Relaxed structures: amorphous Si59Al24Sr17 oxide

A learned potential made each cell by melting and quenching, and DFT then relaxed it at 0 K.

A cell of the glass, with its volume free (Al8O62Si22Sr6), relaxed in r2SCAN+rVV10:
98
Lattice="11.1245 0 0 0 11.1245 0 0 0 11.1245" pbc="T T T"
O 8.114 0.303 0.356
O 3.365 3.813 0.597
Si 4.531 4.954 0.567
Al 7.526 5.643 0.661
O 1.456 2.007 0.751
O 6.068 4.565 0.763
Sr 10.066 3.26 0.851
Sr 7.247 8.98 1.133
O 10.782 8.968 1.343
O 4.452 9.46 1.464
Si 7.638 0.89 1.818
O 4.045 5.826 1.891
O 6.433 6.909 1.895
O 6.047 0.707 2.054
O 8.195 2.344 2.078
O 8.599 5.447 2.056
O 0.138 5.128 2.156
Si 1.392 1.463 2.282
Si 0.563 9.469 2.516
O 0.956 11.06 2.471
O 2.017 8.632 2.558
Si 5.198 6.574 2.845
Si 3.586 9.088 2.768
O 8.321 10.846 2.791
O 0.233 2.448 2.853
Si 9.915 5.446 2.951
O 2.75 1.777 3.06
Sr 2.019 5.841 3.393
Al 5.162 0.134 3.477
O 4.244 7.761 3.466
O 3.621 10.354 3.783
Sr 7.025 3.521 3.875
O 9.562 4.122 3.918
O 10.258 6.686 3.959
O 8.466 8.577 3.953
O 6.209 9.973 4.039
O 5.494 5.63 4.127
O 11.112 9.188 4.065
Si 7.79 10.056 4.125
Si 10.553 2.861 4.207
O 4.932 1.623 4.401
O 3.443 3.882 4.438
O 9.729 1.526 4.479
Si 3.453 2.269 4.452
Si 9.914 8.157 4.541
O 0.434 3.37 5.329
Al 4.524 4.905 5.439
O 8.308 10.706 5.489
Si 8.951 1.025 5.822
O 2.559 1.754 5.751
O 7.821 2.163 5.994
O 3.141 5.829 6.111
O 9.859 8.163 6.148
Sr 2.092 10.381 6.071
O 5.678 3.931 6.216
Al 1.407 2.762 6.596
O 0.677 6.649 6.777
O 10.153 0.806 6.856
Al 6.642 2.821 7.149
Si 1.997 5.843 7.245
Si 10.902 7.91 7.367
O 1.534 4.283 7.602
O 5.727 1.476 7.719
O 0.768 9.122 7.682
O 5.825 9.855 7.768
O 3.47 0.037 7.898
O 0.604 2.212 8.097
Si 5.126 0.122 8.231
O 7.65 3.744 8.233
O 4.775 7.458 8.301
O 7.415 7.845 8.392
Al 10.139 1.199 8.55
O 10.21 4.796 8.452
O 2.418 6.412 8.679
Si 5.962 8.513 8.686
O 8.399 0.656 8.834
Si 0.284 3.713 8.807
O 10.034 7.584 8.759
Si 8.863 4.055 9.171
O 9.923 2.763 9.505
Si 3.718 6.981 9.457
Si 8.591 7.858 9.508
Al 3.154 0.583 9.59
O 2.904 2.263 9.647
O 4.877 0.084 9.884
O 10.512 0.139 9.985
O 8.713 9.363 10.14
Si 8.883 10.979 10.121
O 1.043 3.969 10.247
O 4.366 5.782 10.318
O 5.744 8.853 10.261
Sr 0.75 9.132 10.285
O 3.178 8.18 10.362
O 8.494 4.569 10.634
O 8.111 7.06 10.82
Al 4.147 9.636 10.848
O 2.58 10.606 10.755
Si 2.254 3.029 10.868

A cell of the glass, with its volume free (Al10O63Si21Sr6), relaxed in r2SCAN+rVV10:
100
Lattice="11.4508 0 0 0 11.4508 0 0 0 11.4508" pbc="T T T"
O 8.732 6.72 0.108
Sr 3.747 6.131 0.168
O 4.719 1.563 0.41
Sr 6.467 3.433 0.391
O 9.323 9.427 0.37
Si 10.242 10.745 0.405
Si 5.601 0.225 0.749
O 0.319 10.321 0.69
O 9.363 4.025 0.796
Si 3.151 1.857 0.944
O 7.11 0.808 1.14
O 4.805 8.16 1.189
O 2.397 0.53 1.291
O 9.649 0.294 1.565
Sr 7.208 8.174 1.581
O 4.987 4.797 1.65
Al 1.493 10.686 1.998
O 4.983 10.926 1.986
O 2.496 9.235 2.15
O 3.278 2.873 2.223
Si 8.19 0.293 2.274
Si 9.658 4.148 2.328
Si 3.853 8.461 2.429
Si 4.563 3.733 2.768
O 10.567 3.024 2.933
O 7.784 10.322 2.894
O 5.827 2.742 2.96
O 8.854 5.231 3.099
O 3.622 6.96 3.109
O 8.281 1.509 3.426
O 6.297 6.444 3.536
O 0.79 11.143 3.55
Al 4.725 11.079 3.695
O 8.623 7.969 3.848
O 4.69 9.175 3.786
Si 4.76 6.158 3.955
O 4.301 4.617 4.143
Al 7.977 6.398 4.142
Al 9.824 2.054 4.202
O 3.204 0.028 4.287
Al 6.627 1.918 4.279
O 5.968 0.389 4.537
Al 8 9.493 4.488
Si 1.77 11.083 4.845
O 10.481 0.922 5.313
O 9.55 3.331 5.343
Si 5.168 8.633 5.294
O 6.721 8.718 5.406
O 1.683 9.519 5.43
O 6.974 3.084 5.505
O 4.696 7.012 5.469
O 8.39 10.803 5.569
O 8.092 5.588 5.694
Si 8.211 3.98 5.951
O 10.583 9.774 6.096
Si 9.796 11.181 6.175
O 1.529 0.489 6.253
O 4.365 9.535 6.323
O 2.459 5.899 6.43
Si 0.554 9.153 6.528
O 0.296 7.554 6.561
O 11.352 5.01 6.794
Si 1.007 6.129 7.01
Sr 11.426 2.63 7.066
Al 3.964 6.397 7.098
O 8.508 3.936 7.577
Sr 9.536 6.482 7.642
O 9.84 0.346 7.723
O 4.894 5.089 7.707
Si 4.26 9.367 7.947
Al 1.908 11.327 7.886
O 0.906 9.822 7.975
O 3.823 7.808 8.152
O 5.748 9.574 8.522
O 3.325 10.534 8.51
O 1.113 6.404 8.647
O 3.632 2.918 8.69
O 6.248 2.973 8.703
O 1.548 1.326 8.837
Si 4.904 3.95 8.847
Si 7.814 3.3 8.896
Si 9.114 0.418 9.192
O 7.841 10.908 9.246
O 8.64 1.972 9.346
O 1.224 3.848 9.265
O 10.017 8.103 9.32
Si 2.273 2.611 9.516
O 10.55 5.186 9.831
Si 0.718 5.315 9.83
Si 6.64 9.959 9.783
O 7.936 4.411 10.053
Sr 0.765 8.545 10.083
O 4.92 4.553 10.324
O 10.152 0.056 10.387
O 7.225 8.615 10.431
Al 8.927 8.195 10.621
Al 9.224 5.201 10.938
O 5.77 10.778 10.884
O 2.478 2.598 11.118
O 1.37 5.998 11.111

A cell of the glass, with its volume free (Al10O65Si22Sr6), relaxed in r2SCAN+rVV10:
103
Lattice="11.3922 0 0 0 11.3922 0 0 0 11.3922" pbc="T T T"
Si 2.656 7.328 0.01
O 2.148 4.194 0.224
O 1.112 7.139 0.209
O 2.354 11.333 0.292
Si 3.582 10.128 0.4
Si 6.444 11.249 0.405
Sr 10.453 8.112 0.529
O 6.282 1.462 0.585
O 9.688 10.568 0.554
O 4.5 3.887 0.811
O 10.967 3.008 1.309
O 3.502 6.984 1.405
Al 5.627 2.729 1.545
Al 3.015 3.603 1.81
O 7.016 3.729 1.808
O 6.736 10.491 1.814
O 3.341 9.946 1.968
O 1.902 2.333 2.132
O 0.678 9.478 2.137
Al 9.884 11.291 2.102
O 9.045 1.464 2.229
Al 1.716 10.94 2.165
O 0.144 0.563 2.297
Si 0.344 2.215 2.475
O 4.351 2.175 2.672
O 7.802 8.238 2.651
O 8.509 5.717 2.8
Si 3.047 6.456 2.87
O 2.827 4.893 2.953
Si 7.569 9.773 3.026
Si 7.508 4.538 3.111
O 10.563 7.588 3.103
Si 0.545 8.378 3.318
O 9.041 10.399 3.322
O 1.849 7.402 3.42
Al 8.895 7.215 3.546
O 2.425 0.242 3.638
Si 8.404 1.869 3.666
O 6.954 1.243 3.785
Si 3.608 1.34 3.884
O 4.279 6.838 3.94
O 0.012 2.737 3.968
O 8.329 3.449 3.991
O 6.171 5.001 3.983
Sr 4.183 9.346 4.114
O 6.613 9.938 4.361
O 0.628 9.241 4.703
O 4.585 0.346 4.781
O 9.394 1.385 4.906
O 3.067 2.439 4.939
Si 5.169 5.848 4.903
Al 6.309 0.178 4.953
O 8.554 7.316 5.263
Si 10.675 2.353 5.359
O 4.159 5.04 5.9
O 5.975 6.859 5.939
O 5.723 2.735 6.102
Al 4.076 3.283 6.068
O 10.106 3.698 6.108
Si 1.319 8.924 6.126
O 2.914 9.105 6.217
Si 7.578 6.692 6.347
O 0.061 1.44 6.398
O 7.815 5.087 6.481
O 0.995 7.324 6.494
O 6.874 0.388 6.606
Sr 2.209 0.564 6.584
Si 8.807 3.942 7.03
Sr 9.559 11.371 7.072
Si 6.568 1.891 7.166
O 0.571 9.973 7.154
O 8.059 2.533 7.324
O 3.419 2.541 7.546
Sr 3.537 6.954 7.837
O 7.698 7.361 7.845
O 10.204 7.963 7.841
Si 0.283 7.276 7.96
O 9.228 4.406 8.521
O 0.125 5.761 8.488
O 5.783 1.898 8.605
Si 8.909 7.815 8.832
O 1.362 8.112 8.848
Si 4.298 2.527 8.917
Al 0.813 9.824 8.954
O 1.889 11.204 9.113
O 9.507 0.491 9.391
O 4.393 4.057 9.398
Si 10.254 5.263 9.402
O 8.526 9.117 9.668
O 9.418 6.623 9.881
O 3.541 1.616 10.031
O 10.839 9.772 9.972
Si 2.106 0.89 10.305
O 3.413 6.35 10.299
Si 9.279 10.56 10.314
O 0.931 1.932 10.507
O 10.708 4.349 10.593
O 7.631 11.12 10.748
Al 3.673 4.683 10.84
O 3.131 8.847 10.924
Sr 8.756 2.192 11.203
Al 0.596 3.439 11.341
O 5.004 10.642 11.279

A cell of the glass, with its volume free (Al8O62Si22Sr6), relaxed in r2SCAN+rVV10:
98
Lattice="11.0398 0 0 0 11.0398 0 0 0 11.0398" pbc="T T T"
O 5.366 3.535 0.056
O 7.8 2.416 0.204
Al 3.587 3.428 0.2
Sr 10.11 4.301 0.548
O 10.11 7.177 0.455
O 3.944 10.856 0.519
O 10.202 1.317 0.619
Si 0.439 8.093 0.579
Si 8.581 1.019 0.693
O 1.705 7.067 0.683
Sr 5.392 8.932 0.73
Si 8.576 7.19 1.035
O 3.104 4.864 1.102
O 1.66 0.654 1.238
O 7.955 8.584 1.522
Si 3.274 0.758 1.617
O 3.621 2.332 1.58
Si 2.121 5.96 1.8
Si 0.258 1.229 1.871
O 0.238 8.997 1.877
O 8.657 5.947 2.112
O 8.291 0.633 2.223
O 0.407 2.785 2.201
O 5.2 7.144 2.226
O 0.738 5.307 2.327
Sr 5.277 3.971 2.623
Al 7.919 9.997 2.597
O 6.177 10.209 2.817
O 3.701 0.273 3.134
O 2.762 6.714 3.086
O 10.95 0.359 3.157
Al 0.406 3.993 3.435
Al 10.821 9.678 3.4
Si 4.303 7.003 3.53
Si 5.294 0.273 3.655
Si 8.776 5.548 3.71
O 5.892 1.761 3.764
O 9.734 4.235 3.833
O 9.072 9.401 3.81
O 7.294 4.936 4.091
O 4.767 5.675 4.382
O 9.127 6.788 4.63
O 4.395 8.265 4.588
O 1.475 3.584 4.724
O 0.742 9.221 4.807
Sr 7.792 2.673 5.092
O 5.057 10.548 5.082
Al 8.528 8.352 5.223
Al 6.255 5.835 5.255
O 6.72 7.583 5.359
Si 5.633 8.967 5.485
O 7.233 9.793 5.667
Sr 2.792 10.698 5.83
Si 1.59 4.051 6.241
Si 0.134 9.412 6.303
O 0.206 0.064 6.407
O 2.68 5.236 6.446
O 8.753 0.751 6.479
O 9.7 8.823 6.479
O 6.365 4.732 6.593
O 6.29 1.119 6.826
O 0.173 4.585 6.802
Si 7.388 10.942 6.834
O 5.087 9.02 7.039
O 8.719 4.048 7.15
O 2.115 2.843 7.258
Si 10.149 0.762 7.378
O 1.305 9.114 7.398
O 10.518 2.274 7.661
O 4.65 2.837 7.825
Si 7.387 4.722 7.828
O 4.334 6.717 7.789
Si 10.21 3.866 7.856
Si 2.961 5.871 7.911
O 3.905 0.381 7.991
Si 5.197 1.318 8.053
O 7.633 6.259 8.259
O 7.36 10.306 8.26
Si 3.192 3.127 8.449
Si 4.708 8.183 8.36
O 1.7 6.618 8.509
O 10.045 10.951 8.726
Al 1.697 8.262 8.879
O 3.259 4.663 8.958
O 7.059 3.847 9.134
O 3.426 8.763 9.177
O 10.26 4.328 9.347
O 5.982 8.011 9.398
Al 8.671 10.083 9.364
O 5.996 1.447 9.493
Si 7.503 7.315 9.459
O 8.679 8.371 9.479
Sr 2.262 0.031 9.818
O 2.872 2.454 9.906
Si 6.521 2.798 10.241
O 0.8 8.911 10.248
O 8.155 10.82 10.836
O 7.585 6.565 10.92

A cell of the glass, with its volume free (Al10O65Si22Sr6), relaxed in r2SCAN+rVV10:
103
Lattice="11.4221 0 0 0 11.4221 0 0 0 11.4221" pbc="T T T"
O 5.743 11.344 0.101
Sr 1.749 4.621 0.334
Sr 5.707 3.07 0.384
O 4.146 5.028 0.459
O 2.084 1.822 0.792
O 6.991 9 0.756
Si 6.513 10.461 1.172
O 1.12 10.821 1.256
O 9.563 4.326 1.421
O 7.802 0.035 1.516
O 5.236 7.029 1.626
Si 1.957 0.618 1.936
Al 6.353 8.208 2.218
O 3.371 0.129 2.412
Al 4.458 5.553 2.386
O 2.709 5.685 2.497
O 5.651 10.029 2.522
O 4.939 3.847 2.626
O 0.423 4.713 2.608
O 9.58 9.893 2.658
Si 10.182 4.843 2.829
Si 8.735 11.293 2.848
O 1.093 1.236 3.147
O 5.715 1.419 3.135
O 9.466 1.254 3.206
Al 4.805 11.375 3.34
O 9.803 6.239 3.407
O 7.529 8.128 3.472
Si 1.642 5.213 3.568
Si 5.443 2.868 3.821
Si 8.695 9.148 3.888
O 9.968 3.713 4.007
O 5 6.251 3.98
O 7.93 10.699 4.156
Si 9.783 2.217 4.504
O 6.724 3.523 4.488
O 1.219 6.466 4.535
O 2.172 4.082 4.599
Si 0.972 0.821 4.694
O 0.8 10.644 4.934
O 4.276 2.618 4.985
O 4.432 10.971 4.989
O 11.096 1.58 5.248
O 9.519 8.885 5.208
Si 4.743 6.27 5.523
O 2.285 1.202 5.566
O 8.728 2.129 5.701
Sr 10.083 6.644 5.716
Si 3.268 3.653 5.755
Si 1.89 7.027 5.901
O 3.487 7.335 5.869
Al 7.492 3.362 6.013
Si 3.495 0.256 6.095
O 4.269 4.883 6.151
O 1.071 8.377 6.178
O 7.991 5.033 6.407
Si 1.183 9.966 6.378
Sr 9.1 11.02 6.41
O 5.953 6.86 6.47
O 2.732 10.355 6.746
O 6.763 11.149 6.878
Sr 5.206 9.286 6.996
O 2.494 3.402 7.135
O 1.355 6.016 7.077
O 6.547 2.502 7.19
Si 7.308 6.243 7.238
O 4.411 0.839 7.29
O 8.296 7.522 7.356
Si 6.064 1.023 7.525
O 0.171 10.538 7.461
Al 1.361 4.36 8.042
O 11.261 3.447 8.173
O 10.86 7.531 8.468
O 6.937 5.71 8.711
Al 1.04 6.966 8.706
O 2.349 8.137 8.811
Al 9.264 8.16 8.76
O 9.274 9.966 8.788
Al 10.902 10.611 9.045
O 6.226 0.781 9.142
O 10.633 0.967 9.302
Si 11.276 2.469 9.442
O 4.292 9.964 9.371
O 1.411 5.418 9.485
O 1.502 2.507 9.79
Si 3.432 8.645 9.907
Al 4.883 0.081 10.014
Si 7.779 5.987 10.11
O 8.385 7.463 10.078
O 4.507 7.508 10.23
O 8.994 4.922 10.298
O 1.947 11.397 10.273
Sr 8.293 0.434 10.402
O 3.975 1.573 10.374
O 0.015 9.773 10.472
Si 2.406 1.471 10.635
O 10.691 3.083 10.844
O 6.674 5.634 11.226
O 2.551 9.066 11.243
Si 1.363 10.171 11.217
O 8.088 2.636 11.33
Si 9.257 3.727 11.362
Al 5.111 6.393 11.383
